Relaxed surfaces of TlGa6In7Cu14O28 (P-3)

Miller indices refer to the conventional cell with roughly a = 8.4 Å, c = 11.5 Å. A slab's termination, or an adsorbate's site, needn't be the most stable one. Unless it was free, the lattice is the bulk crystal's, which may come from another functional.

A (11-20) slab (42 Cu, 18 Ga, 21 In, 84 O and 3 Tl atoms), relaxed in r2SCAN:
168
Lattice="11.5385 0 0 0 14.5294 0 0 0 27.5764" pbc="T T F"
O 10.378 14.018 7.017
Cu 8.563 14.038 7.458
O 10.373 2.75 7.577
O 6.705 14.118 7.623
In 0.008 12.484 7.67
Cu 8.566 2.682 7.957
O 1.19 10.92 8.137
In 11.291 1.034 8.205
O 6.739 2.617 8.19
O 10.352 5.837 8.195
O 6.71 5.483 8.439
Cu 8.54 5.598 8.414
Cu 2.979 11.195 8.432
Ga 5.771 12.687 8.359
O 4.808 11.148 8.564
Ga 6.025 1.017 8.818
In 11.35 4.138 8.809
O 1.104 13.986 8.774
O 10.392 9.013 8.858
Cu 8.601 9.116 9.172
O 6.796 9.24 9.166
Cu 2.917 14.019 9.162
O 1.086 2.45 9.342
Ga 5.949 3.996 9.312
O 4.773 14.033 9.298
In 11.266 7.239 9.421
Tl 5.987 7.25 9.518
O 10.465 12.108 9.474
Cu 2.926 2.409 9.679
Cu 8.646 12.182 9.735
O 4.796 2.408 9.802
O 1.067 5.545 9.94
In 0.076 10.319 9.941
O 6.809 12.194 9.867
O 10.462 0.683 10.145
Cu 2.909 5.413 10.215
O 4.752 5.322 10.331
Ga 5.747 10.406 10.26
Cu 8.649 0.674 10.385
O 6.822 0.68 10.524
O 1.1 8.539 10.596
O 10.455 3.802 10.744
In 0.057 13.474 10.699
Cu 2.928 8.621 10.802
Cu 8.627 3.789 10.946
O 4.745 8.765 10.91
O 6.783 3.792 11.024
Ga 5.784 13.487 11
In 0.066 2.093 11.305
O 1.129 11.716 11.276
O 10.415 6.893 11.365
Cu 2.959 11.747 11.354
O 4.795 11.775 11.463
Ga 5.75 2.151 11.554
O 6.757 6.863 11.642
Cu 8.59 6.862 11.583
O 1.11 0.34 11.946
Cu 2.925 0.386 11.896
O 4.745 0.417 11.903
In 0.061 5.203 11.918
Cu 8.614 10.018 11.931
O 10.471 10.031 11.873
O 6.751 10.002 12.027
Ga 5.719 5.212 12.098
In 0.028 8.307 12.521
Cu 8.645 13.019 12.51
O 10.474 13.14 12.531
O 1.116 3.463 12.58
Cu 2.941 3.494 12.633
Ga 5.761 8.293 12.612
O 6.81 12.956 12.561
O 4.77 3.497 12.679
In 0.021 11.386 13.138
O 10.46 1.753 13.157
Cu 8.626 1.897 13.155
O 6.786 1.967 13.212
O 1.105 6.569 13.194
Cu 2.938 6.584 13.231
O 4.773 6.575 13.217
Ga 5.777 11.303 13.164
In 0 0 13.788
Tl 5.769 0 13.788
O 6.729 4.889 13.818
Cu 8.584 4.882 13.763
O 10.431 4.867 13.771
Cu 2.954 9.648 13.813
O 4.81 9.641 13.758
O 1.108 9.663 13.806
Cu 8.6 7.945 14.345
In 11.517 3.144 14.439
Ga 5.761 3.227 14.412
O 6.766 7.955 14.359
O 10.433 7.96 14.382
Cu 2.912 12.632 14.422
O 4.752 12.562 14.365
O 1.078 12.776 14.419
O 6.768 11.032 14.898
Cu 8.598 11.035 14.943
O 1.064 1.389 15.046
O 4.729 1.574 15.016
Ga 5.777 6.236 14.964
O 10.422 11.066 14.996
Cu 2.894 1.51 15.066
In 11.51 6.222 15.055
O 4.787 4.527 15.55
Ga 5.82 9.318 15.478
Cu 2.925 4.512 15.645
O 10.428 14.19 15.63
O 1.067 4.498 15.703
In 11.478 9.326 15.658
O 6.793 14.113 15.673
Cu 8.613 14.143 15.68
O 4.781 7.667 15.934
Cu 2.949 7.668 15.993
Ga 5.788 12.378 16.023
O 6.744 2.755 16.114
Cu 8.58 2.783 16.222
O 1.123 7.636 16.211
O 10.41 2.813 16.3
In 11.473 12.437 16.271
Ga 5.755 1.042 16.576
Cu 2.911 10.74 16.631
O 4.756 10.737 16.552
O 6.794 5.765 16.666
Cu 8.611 5.908 16.774
O 1.083 10.727 16.833
In 11.481 1.056 16.878
O 10.439 5.991 16.98
O 4.717 13.849 17.052
O 6.787 9.208 17.246
Cu 2.889 13.856 17.192
Ga 5.792 4.123 17.317
Cu 8.629 9.116 17.361
O 1.077 13.846 17.431
In 11.462 4.21 17.635
O 10.471 8.984 17.636
O 4.73 2.336 17.709
Cu 2.892 2.348 17.841
O 6.742 12.121 17.774
Cu 8.612 12.121 17.898
O 1.073 2.421 18.102
Tl 5.552 7.28 18.058
In 0.272 7.29 18.156
O 10.452 12.079 18.234
O 6.765 0.496 18.279
Ga 5.59 10.534 18.264
Cu 8.622 0.511 18.414
O 4.742 5.29 18.41
Cu 2.938 5.413 18.404
O 1.147 5.517 18.719
O 10.434 0.543 18.802
In 0.188 10.391 18.767
Ga 5.513 13.513 18.759
O 6.73 3.381 19.012
Cu 8.56 3.334 19.144
O 4.828 9.047 19.137
Ga 5.768 1.842 19.218
Cu 2.998 8.932 19.162
O 10.348 3.609 19.44
O 1.187 8.693 19.382
O 4.799 11.912 19.386
In 0.248 13.495 19.371
Cu 2.972 11.847 19.62
In 11.53 2.045 19.907
O 4.834 0.412 19.953
O 1.166 11.78 19.999
Cu 2.975 0.492 20.119
O 1.161 0.511 20.559

A (10-10) slab (28 Cu, 12 Ga, 14 In, 56 O and 2 Tl atoms), relaxed in r2SCAN with the first 44 atoms held:
112
Lattice="8.3886 0 0 0 11.5385 0 0 0 28.5862" pbc="T T F"
In 4.194 0 11.7
Tl 4.194 5.769 11.7
O 2.394 1.125 12.044
Cu 2.26 2.955 12.078
O 2.18 4.786 12.099
O 0.596 6.745 12.403
Cu 0.576 8.579 12.398
O 0.597 10.416 12.395
In 7.192 0.007 12.739
Ga 7.25 5.782 12.745
O 5.392 1.125 13.087
Cu 5.489 2.955 13.186
O 5.547 4.786 13.244
O 3.592 10.414 13.431
O 3.533 6.753 13.644
Cu 3.554 8.583 13.564
In 1.796 0.007 13.776
Ga 1.762 5.782 13.824
O 0 1.14 14.121
Cu 0 2.982 14.121
O 0 4.832 14.121
O 6.603 6.745 14.465
Cu 6.608 8.579 14.485
O 6.595 10.416 14.468
In 4.793 11.532 14.815
Ga 4.817 5.757 14.869
O 2.998 1.123 15.163
Cu 2.989 2.96 15.182
O 3.004 4.794 15.168
O 1.19 6.745 15.496
Cu 1.205 8.579 15.482
O 1.197 10.416 15.502
In 7.79 0.007 15.849
Ga 7.766 5.782 15.796
O 5.988 1.123 16.197
Cu 5.975 2.96 16.18
O 5.98 4.794 16.2
O 4.194 6.707 16.543
Cu 4.194 8.556 16.543
O 4.194 10.398 16.543
Ga 2.433 5.757 16.841
In 2.399 11.532 16.888
O 0.661 4.786 17.021
Cu 0.64 2.955 17.1
O 2.197 10.339 7.03
Cu 2.171 8.508 7.391
O 2.246 6.625 7.464
In 0.593 11.526 7.454
O 7.38 1.193 7.708
Cu 7.568 3 7.992
O 7.502 4.853 8.041
Ga 0.731 5.731 8.093
O 5.394 10.431 8.06
Cu 5.278 8.649 8.399
In 3.568 11.257 8.426
O 5.231 6.841 8.536
O 1.92 1.065 8.749
Ga 3.55 6.017 8.784
Cu 1.884 2.88 9.08
O 1.887 4.72 9.21
O 8.363 10.458 9.198
In 6.54 0.071 9.405
Cu 0.02 8.637 9.416
Ga 6.557 5.801 9.55
O 8.365 6.796 9.482
O 4.814 4.728 9.731
O 4.699 1.071 9.813
Cu 4.715 2.901 9.812
O 2.749 6.823 10.341
O 2.945 10.448 10.311
Cu 2.794 8.64 10.353
In 1.173 0.05 10.61
Ga 1.094 5.741 10.82
O 7.753 1.116 10.934
Cu 7.788 2.949 10.993
O 7.758 4.782 11.059
O 6.185 6.774 11.34
Cu 6.108 8.624 11.284
O 6.004 10.471 11.273
O 0.598 1.103 17.288
O 7.088 6.787 17.404
Cu 7.133 8.613 17.511
O 7.231 10.439 17.656
Ga 5.394 5.786 17.753
In 5.411 11.488 17.973
Cu 3.674 2.903 18.122
O 3.647 4.727 18.063
O 3.641 1.091 18.272
O 2.043 6.794 18.498
Cu 2.022 8.638 18.57
O 1.87 10.464 18.771
O 6.393 4.744 19.114
Tl 0.049 5.835 19.071
Cu 6.422 2.91 19.184
In 0.046 11.519 19.169
O 6.594 1.096 19.389
O 4.676 6.798 19.389
Cu 4.671 8.65 19.493
Ga 3.117 5.544 19.703
O 4.666 10.466 19.826
In 3.012 0.271 20.148
Cu 1.439 2.969 20.272
O 1.539 4.791 20.3
O 1.213 1.171 20.48
Ga 5.774 5.798 20.585
Cu 7.282 8.584 20.765
O 7.274 6.75 20.891
O 7.6 10.387 20.883
In 5.979 0.021 21.133
O 4.293 4.867 21.119
Cu 4.36 2.997 21.207
O 4.358 1.168 21.573
